Relaxed crystal structures

CsSb(PO4)2 (P-3), relaxed in HSE06:
{"group": "P-3", "cell": {"a": 4.87, "c": 9.405}, "sites": [["Cs", "1a", 0, 0, 0], ["Sb", "1b", 0, 0, 0.5], ["P", "2d", "1/3", "2/3", 0.3156], ["O", "2d", "1/3", "2/3", 0.1586], ["O", "6g", 0.0612, 0.3495, 0.377]]}

BPO4 (Pc), relaxed in HSE06:
{"group": "Pn", "cell": {"a": 6.221, "b": 4.558, "c": 4.499, "beta": 90.11}, "sites": [["P", "2a", 0.125, 0.8013, 0], ["B", "2a", 0.8752, 0.6982, 0.4999], ["O", "2a", 0.065, 0.7751, 0.328], ["O", "2a", 0.9265, 0.7261, 0.8158], ["O", "2a", 0.191, 0.1161, 0.9275], ["O", "2a", 0.3177, 0.6048, 0.932]]}

BPO4 (Cc), relaxed in HSE06:
{"group": "Cc", "cell": {"a": 4.428, "b": 7.924, "c": 7.478, "beta": 90.04}, "sites": [["P", "4a", 0, 0.1633, 0], ["B", "4a", -0.0006, 0.8363, 0.8742], ["O", "4a", 0.1161, 0.1524, 0.1919], ["O", "4a", 0.8686, 0.9961, 0.9333], ["O", "4a", 0.2665, 0.2072, 0.8796], ["O", "4a", 0.7499, 0.2954, -0.0068]]}

PON (Cc), relaxed in HSE06:
{"group": "Cc", "cell": {"a": 7.015, "b": 6.624, "c": 4.638, "beta": 134.67}, "sites": [["P", "4a", 0, 0.8603, 0], ["O", "4a", 0.0677, 0.9428, 0.3872], ["N", "4a", 0.6954, 0.8162, 0.6398]]}

BePO3F (P31c), relaxed in HSE06:
{"group": "P31c", "cell": {"a": 4.934, "c": 9.67}, "sites": [["Be", "2b", "1/3", "2/3", 0], ["P", "2b", "1/3", "2/3", 0.4535], ["O", "6c", 0.0094, 0.4189, 0.495], ["F", "2b", "1/3", "2/3", 0.2924]]}

BPO4 (Cc), relaxed in HSE06:
{"group": "Cc", "cell": {"a": 7.688, "b": 4.572, "c": 7.78, "beta": 108.37}, "sites": [["P", "4a", 0, 0.2852, 0], ["B", "4a", 0.1246, 0.7924, 0.8742], ["O", "4a", 0.9962, 0.2254, 0.1915], ["O", "4a", 0.1336, 0.0904, 0.9435], ["O", "4a", 0.8079, 0.2187, 0.8711], ["O", "4a", 0.0608, 0.6017, -0.0067]]}
